Relaxed surfaces of Dy10TiSi9O34 (Cm)

Miller indices refer to the conventional cell with roughly a = 18.9 Å, b = 9.1 Å, c = 9.1 Å, beta = 111.8°. A slab's termination, or an adsorbate's site, needn't be the most stable one. Unless it was free, the lattice is the bulk crystal's, which may come from another functional.

A (111) slab (20 Dy, 68 O, 18 Si and 2 Ti atoms), relaxed in r2SCAN with the first 42 atoms held:
108
Lattice="10.5045 0 0 -0.8457 12.7711 0 0 0 25.0833" pbc="T T F"
O 7.401 11.744 10.342
O 9.779 6.643 10.383
Si 3.185 7.541 10.845
Si 1.65 0.03 10.977
Si 9.638 5.173 11.073
Si 7.233 10.285 11.052
Ti 5.607 2.703 11.168
Dy 8.753 0.864 11.526
Dy 2.137 3.425 11.535
Dy 6.285 6.031 11.484
Dy -0.181 8.541 11.522
Dy 3.859 11.092 11.537
O 4.497 7.3 11.834
O 1.821 7.477 11.764
O -0.575 12.668 11.827
O 8.268 5.042 11.919
O 8.557 9.918 11.932
O 5.871 10.192 11.936
O 2.105 12.443 11.905
O 7.098 2.185 12.047
O 4.058 2.469 12.026
O 0.437 4.808 11.982
O 5.708 4.394 13.036
O 1.693 1.994 13.2
O 9.559 2.263 13.158
O 3.023 4.8 13.185
O 9.77 7.103 13.192
O 7.056 7.349 13.17
O 3.319 9.665 13.187
O 0.631 9.911 13.169
O 7.349 12.335 13.321
O 4.659 12.55 13.297
Dy 3.662 1.017 13.632
Dy 7.824 3.602 13.6
Dy 1.31 6.187 13.573
Dy 5.337 8.757 13.571
Dy 9.38 11.311 13.551
Si 4.379 4.394 14.003
Si 8.39 6.971 14.044
Si 0.346 1.9 14.072
Si 1.952 9.562 14.062
Si 5.992 12.291 14.257
O 6.434 0.02 7.75
O 8.052 7.749 7.721
O 1.512 10.187 7.696
O 0.075 2.688 7.791
O 7.994 3.737 7.947
O 4.103 5.465 7.942
O 5.48 8.818 7.916
O 9.48 11.334 7.938
O 3.872 1.121 7.962
Dy 6.174 4.948 8.239
O 1.569 6.486 8.213
Dy 2.132 2.382 8.339
Dy -0.395 7.385 8.349
Dy 3.58 9.843 8.279
Dy 7.651 12.449 8.308
Si 6.776 8.179 8.628
Si 0.27 10.658 8.621
Si 5.144 0.396 8.658
Si 9.252 3.026 8.666
Si 2.86 5.813 8.935
O 8.85 1.551 9.355
O 6.436 6.742 9.4
O -0.144 9.234 9.411
O 3.907 11.694 9.365
O 2.459 4.252 9.49
O 0.814 11.671 9.804
O 5.589 1.359 9.929
O 9.69 4.005 9.926
O 7.217 9.182 9.856
O 5.754 4.252 10.21
O 1.734 1.529 10.298
O 3.293 9.106 10.278
O 0.3 0.42 14.745
O 4.248 2.961 14.788
O 8.295 5.481 14.754
O 1.867 8.079 14.759
O 5.879 10.727 14.842
O 4.548 5.606 15.101
O 1.951 10.704 15.228
O 0.317 3.03 15.253
O 8.412 8.035 15.269
O 7.586 2.805 15.642
O 1.196 5.498 15.725
O 5.286 8.085 15.712
O 9.303 10.732 15.711
O 3.554 0.392 15.771
Si 7.172 1.243 16.183
Si 4.948 6.584 16.38
Si 0.795 4.05 16.462
Si 2.376 11.686 16.493
Ti 8.929 9.15 16.623
Dy 3.903 2.244 16.801
Dy 7.962 4.677 16.752
Dy 1.624 7.334 16.801
Dy 5.526 9.963 16.829
Dy 9.596 12.545 16.771
O 8.451 0.598 16.935
O 6.217 5.897 17.105
O 5.917 1.611 17.15
O 2.066 3.372 17.181
O 3.671 11.016 17.181
O 3.661 6.906 17.307
O 10.003 4.421 17.359
O -0.132 8.438 17.409
O 1.105 12.047 17.418
O 7.519 9.642 17.612

A (010) slab (30 Dy, 102 O, 27 Si and 3 Ti atoms), relaxed in r2SCAN:
162
Lattice="9.0464 0 0 1.9482 17.5789 0 0 0 27.9643" pbc="T T F"
O 10.539 15.873 7.716
Dy 7.453 1.936 7.881
Dy 3.666 15.901 7.872
O 0.606 1.704 8.001
O 5.268 1.861 8.022
O 6.418 5.126 7.981
Dy 4.227 5.342 7.959
Dy 6.727 12.104 8.011
O 4.55 12.324 8.047
O 5.803 15.719 7.983
O 2.048 5.469 8.056
O 3.232 8.772 8.144
O 7.739 8.939 8.12
Dy 10.021 8.886 8.09
O 8.937 12.008 8.105
Ti 9.781 16.287 9.274
O 7.563 0.511 9.412
Si 1.334 1.293 9.377
O 2.93 1.62 9.396
Si 4.457 2.187 9.37
Si 7.193 4.842 9.367
O 8.729 5.356 9.365
Si 1.245 5.781 9.415
Si 4.176 8.423 9.436
Si 3.79 12.802 9.381
O 3.713 14.444 9.409
Si 6.521 15.306 9.362
O 8.075 15.744 9.38
O 7.334 3.221 9.533
O 4.287 3.831 9.467
O 4.228 6.75 9.534
Si 6.802 9.138 9.451
Si 9.737 11.822 9.49
O 2.223 12.355 9.471
O 6.607 13.66 9.475
O 3.258 17.215 9.508
O 1.147 7.418 9.602
O 9.903 10.196 9.724
O 6.691 10.792 9.658
O 0.65 1.93 10.73
O 6.45 5.39 10.717
O 5.826 15.957 10.722
O 5.169 1.623 10.757
O 1.936 5.126 10.76
O 7.636 8.567 10.773
O 3.398 8.967 10.813
O 4.502 12.299 10.783
O 8.984 12.472 10.794
O 10.471 15.589 10.83
Dy 7.424 1.776 11.232
Dy 4.192 5.199 11.231
Dy 6.756 12.354 11.302
Dy 3.598 15.757 11.256
Dy 1.011 8.737 11.374
Dy 4.517 0.001 12.213
Dy 1.27 3.481 12.216
Dy 7.076 6.962 12.175
Dy 3.852 10.674 12.186
Dy 9.702 14.085 12.229
O 4.878 6.812 12.501
O 8.071 3.394 12.637
O 3.511 3.592 12.647
O 9.277 7.096 12.641
O 1.618 10.446 12.646
O 7.448 14.009 12.645
O 2.903 14.179 12.646
O 6.89 0.165 12.661
O 6.128 10.721 12.655
O 4.099 17.4 12.662
Si 1.303 0.369 13.982
O 4.281 1.382 13.982
O 1.325 2.011 13.982
Si 4.239 3 13.982
O 5.794 3.485 13.982
Si 7.355 3.977 13.982
O 1.085 4.903 13.982
O 7.298 5.589 13.982
Si 0.949 6.512 13.982
O 2.446 7.158 13.982
Ti 4.224 7.603 13.982
O 6.649 8.401 13.982
O 4.076 9.375 13.982
Si 6.782 10.033 13.982
O 8.404 10.337 13.982
Si 9.911 11.003 13.982
O 3.66 12.016 13.982
O 9.8 12.616 13.982
Si 3.626 13.617 13.982
O 5.179 14.121 13.982
Si 6.737 14.6 13.982
O 9.641 15.553 13.982
O 6.696 16.216 13.982
Si 9.68 17.191 13.982
O 6.89 0.165 15.303
O 8.071 3.394 15.328
O 3.511 3.592 15.317
O 9.277 7.096 15.323
O 1.618 10.446 15.318
O 6.128 10.721 15.31
O 7.448 14.009 15.319
O 2.903 14.179 15.318
O 4.099 17.4 15.302
O 4.878 6.812 15.464
Dy 1.27 3.481 15.748
Dy 9.702 14.085 15.735
Dy 4.517 0.001 15.751
Dy 7.076 6.962 15.789
Dy 3.852 10.674 15.778
Dy 1.011 8.737 16.59
Dy 7.424 1.776 16.732
Dy 4.192 5.199 16.733
Dy 6.756 12.354 16.663
Dy 3.598 15.757 16.708
O 10.471 15.589 17.134
O 5.169 1.623 17.207
O 0.65 1.93 17.234
O 1.936 5.126 17.204
O 6.45 5.39 17.248
O 7.636 8.567 17.191
O 3.398 8.967 17.151
O 4.502 12.299 17.181
O 8.984 12.472 17.171
O 5.826 15.957 17.243
O 9.903 10.196 18.241
O 6.691 10.792 18.306
O 7.334 3.221 18.431
O 4.228 6.75 18.43
O 1.147 7.418 18.363
O 4.287 3.831 18.498
Si 1.245 5.781 18.55
Si 4.176 8.423 18.529
Si 6.802 9.138 18.513
Si 9.737 11.822 18.474
O 2.223 12.355 18.493
O 6.607 13.66 18.49
O 3.258 17.215 18.456
O 7.563 0.511 18.553
Si 1.334 1.293 18.588
O 2.93 1.62 18.569
Si 4.457 2.187 18.594
Si 7.193 4.842 18.598
O 8.729 5.356 18.599
Si 3.79 12.802 18.583
O 3.713 14.444 18.555
Si 6.521 15.306 18.602
O 8.075 15.744 18.584
Ti 9.781 16.287 18.691
O 3.232 8.772 19.82
O 7.739 8.939 19.844
O 5.268 1.861 19.943
O 2.048 5.469 19.908
Dy 10.021 8.886 19.874
O 8.937 12.008 19.86
O 4.55 12.324 19.917
O 0.606 1.704 19.963
O 6.418 5.126 19.984
Dy 4.227 5.342 20.005
Dy 6.727 12.104 19.954
O 5.803 15.719 19.981
Dy 7.453 1.936 20.083
Dy 3.666 15.901 20.092
O 10.539 15.873 20.248

A (31-2) slab (30 Dy, 102 O, 27 Si and 3 Ti atoms), relaxed in r2SCAN with the first 61 atoms held:
162
Lattice="11.3124 0 0 -0.3306 16.5588 0 0 0 26.9006" pbc="T T F"
O 1.052 8.376 10.997
O 1.157 2.568 11.544
O 10.02 12.549 11.468
O 5.453 15.849 11.513
O 7.734 5.8 11.561
O 5.511 10.033 12.03
O 3.54 3.428 12.144
O 10.152 6.695 12.128
O 1.235 13.479 12.071
O 8.136 0.09 12.2
Dy 1.41 15.668 12.214
Dy 8.424 2.31 12.265
Dy 3.788 5.667 12.3
Dy 10.538 8.919 12.26
Dy 5.952 12.258 12.264
Si 4.214 9.142 12.513
Si 2.313 2.535 12.698
Si 8.918 5.795 12.686
Si 6.544 15.76 12.712
O 6.28 2.775 12.796
O 1.653 6.051 12.843
O 8.383 9.384 12.832
Ti -0.054 12.471 12.784
O 3.829 12.717 12.806
O 2.752 0.979 12.91
O 9.377 4.239 12.906
O 4.732 7.6 12.851
O 0.292 10.704 12.922
O 6.949 14.194 12.929
O 10.627 16.03 12.933
O 5.199 4.969 13.943
O 2.753 14.902 13.948
O 0.577 8.236 13.985
O 3.679 9.737 13.968
O 7.313 11.555 13.966
O 9.901 1.616 14.054
O 1.673 3.17 14.055
O 8.293 6.439 14.055
Si 3.087 13.313 14.135
O 5.875 16.373 14.068
Si 5.594 3.392 14.151
Si 1.025 6.69 14.197
Si 7.733 9.994 14.2
O 10.391 13.165 14.208
Si 10.383 0.058 14.38
O 1.754 12.443 14.543
Dy 4.044 0.243 14.639
Dy 10.845 3.59 14.555
Dy 1.594 10.121 14.628
O 4.359 2.492 14.709
O 11.092 5.811 14.705
Dy 6.174 6.878 14.652
O 6.478 9.102 14.724
Dy 8.282 13.499 14.653
O 8.741 15.73 14.841
O 6.727 3.344 15.311
O 2.16 6.644 15.357
O 8.846 9.922 15.387
O 4.11 13.153 15.404
O 2.218 0.828 15.874
O 9.255 4.274 15.914
O 4.38 6.253 7.821
O 1.505 15.888 7.954
O 8.696 7.546 8.082
O 10.879 9.394 8.059
O 9.099 3.031 8.21
O 6.746 12.778 8.2
Dy 7.348 14.863 8.441
Dy 2.644 1.265 8.505
Dy 9.346 5.274 8.486
Dy 4.998 8.134 8.48
O 10.215 14.968 8.623
Ti 3.458 4.996 8.721
O 3.914 3.202 8.835
Si 9.972 8.252 8.765
Si 0.517 14.964 8.844
Dy 0.142 11.253 8.87
O 8.54 0.355 9
O 0.844 2.146 9.006
O 6.19 10.141 8.988
O 9.53 12.052 8.976
O 1.126 13.396 9.043
O 5.373 15.379 8.963
O 7.348 5.21 9.061
O 10.834 6.878 9.099
Si 8.662 1.954 9.27
Si 6.246 11.737 9.277
O 3.289 8.763 9.454
O 4.245 0.82 9.99
O 10.889 4.29 10.117
O 6.245 7.44 10.132
O 9.499 8.999 10.234
O 5.001 12.278 10.189
Si 4.481 15.859 10.218
O 7.438 2.398 10.266
Si 0.119 2.774 10.264
O 2.727 5.662 10.274
Si 6.666 5.849 10.333
O 1.845 10.799 10.323
Si 8.887 12.653 10.284
O 8.256 14.157 10.304
O 0.471 15.78 10.328
O 9.986 1.861 10.527
O 7.496 11.693 10.588
Dy 2.807 12.861 10.588
Dy 9.603 15.975 10.64
Dy 5.207 2.786 10.652
Si 2.416 9.267 10.717
O 3.19 14.983 10.664
O 5.374 5.018 10.826
Dy 0.671 6.143 10.758
Dy 7.359 9.235 10.757
Dy 2.568 3.053 16.109
Dy 9.374 6.628 16.09
Dy 6.826 16.379 16.113
Si 0.484 16.54 16.146
Dy 4.713 9.773 16.155
Dy 0.145 12.988 16.238
O 6.743 14.022 16.288
O 4.59 7.321 16.361
O -0.21 10.77 16.432
O 5.998 11.601 16.48
Si 5.32 13.082 16.538
O 1.034 15.006 16.523
O 0.423 3.585 16.622
O 4.952 0.123 16.745
Si 3.133 6.454 16.676
O 7.141 6.823 16.654
O 2.444 9.984 16.669
O 8.265 1.433 16.81
Ti 7.852 3.25 16.758
Si 9.696 9.972 16.761
O 9.249 13.416 16.756
O 3.584 4.918 16.883
O 10.26 8.449 17.041
Si 10.413 4.182 17.357
O 0.028 0.508 17.465
Si 5.897 7.262 17.63
O 1.988 12.562 17.672
Si 7.998 13.953 17.651
O 3.636 2.343 17.833
O 10.455 5.713 17.756
O 4.736 13.728 17.849
Dy 2.907 14.759 17.818
O 2.406 7.157 17.9
O 5.988 8.867 17.859
O 8.733 10.455 17.941
O 8.07 15.536 17.942
O 7.044 4.168 17.977
Dy 0.974 8.674 17.967
Si 2.607 11.081 18.039
Si 4.552 1.006 18.178
O 4.208 10.95 18.177
O 9.655 3.1 18.259
Dy 9.558 0.903 18.4
Dy 5.057 4.002 18.499
Dy 6.722 10.945 18.474
O 5.386 6.246 18.714
O 7.429 12.961 18.731
O 5.828 1.773 18.786
O 3.363 16.452 18.977
O 1.681 10.291 19.096

A (001) slab (20 Dy, 68 O, 18 Si and 2 Ti atoms), relaxed in r2SCAN with the first 53 atoms held:
108
Lattice="9.0542 0 0 -4.5271 9.479 0 0 0 32.1167" pbc="T T F"
O -1.342 8.842 12.235
O 1.342 8.842 12.235
O 0 6.506 12.417
Dy -1.715 5.096 12.708
Dy 1.715 5.096 12.708
O 0 3.678 13.015
O 1.336 1.337 13.162
O 7.718 1.337 13.162
Si 4.527 3.053 13.408
O 4.527 7.259 13.508
Si 0 2.163 13.607
O 3.173 3.848 13.872
O 5.881 3.848 13.872
O 4.527 1.525 13.962
Dy 2.819 0.1 14.37
Dy 6.235 0.1 14.37
O 0 8.144 14.869
O -1.32 5.794 14.992
O 1.32 5.794 14.992
O 0 2.329 15.227
Ti 4.527 7.438 15.308
Si 0 6.641 15.546
O -3.012 8.367 15.631
O 3.012 8.367 15.631
O 4.527 5.723 15.801
Dy 2.758 4.439 16.058
Dy 6.296 4.439 16.058
O 4.527 3.101 16.374
O 3.182 0.82 16.519
O 5.872 0.82 16.519
Si 0 2.427 16.858
Si 4.527 1.609 16.97
O -1.349 3.227 17.304
O 1.349 3.227 17.304
O 0 0.909 17.41
Dy -2.742 9.043 17.732
Dy 2.742 9.043 17.732
O 4.527 7.551 17.828
O 3.182 5.217 18.206
O 5.872 5.217 18.206
Si 0 6.917 18.242
O 4.527 1.73 18.589
Si 4.527 6.078 18.556
O -1.316 7.743 18.83
O 1.316 7.743 18.83
O 0 5.405 18.893
Dy -1.73 4.012 19.41
Dy 1.73 4.012 19.41
O 0 2.573 19.724
O 1.35 0.21 19.869
O 7.704 0.21 19.869
Si 4.527 1.923 20.201
O 4.527 6.391 20.163
O 0.364 8.846 7.7
Dy 6.285 0.783 7.879
O -1.206 6.659 8.189
O 1.471 6.573 8.402
Si 0.131 7.455 8.556
O 4.478 6.794 8.949
O 3.215 9.231 8.956
O -3.129 9.06 9.17
O 4.77 4.064 9.266
Dy -2.607 5.612 9.34
Si 4.537 8.344 9.347
Dy 2.761 5.273 9.361
O 5.817 1.675 9.756
O 3.183 2.069 9.847
Si -0.082 3.515 9.919
O 0.013 7.958 10.145
Si 4.595 2.716 10.16
O -0.02 1.965 10.626
O 1.265 4.305 10.636
O -1.416 4.28 10.666
Dy 1.894 0.777 10.896
Dy 7.289 0.706 11.103
O 4.34 8.433 11.094
O 5.921 6.319 11.445
O 3.259 6.069 11.451
O 4.697 3.021 11.766
Si -0.008 8.013 11.766
Si 4.521 6.977 11.908
Si 0.006 1.04 20.337
O 3.135 2.644 20.62
O 5.826 2.839 20.621
Dy 1.783 8.323 20.933
O 4.654 0.48 20.974
Dy -1.962 8.173 21.146
O 1.429 4.721 21.449
O -0.002 7.059 21.361
O -1.159 4.743 21.759
Si 4.464 6.304 21.832
O -0.051 1.069 21.948
Si 0.214 5.617 22.14
O 3.189 7.254 22.238
O -3.182 6.874 22.292
O 4.248 4.847 22.542
Si 4.436 0.567 22.73
Dy 6.235 3.643 22.73
Dy 2.535 3.262 22.759
O -1.515 9.39 22.866
O 4.51 2.125 23.111
O 1.204 9.141 23.08
O 0.816 5.973 23.611
Ti -0.264 1.323 23.798
O 7.41 2.45 23.959
O 1.235 2.281 24.118
Dy 2.317 7.708 24.16
O 3.764 9.19 24.574
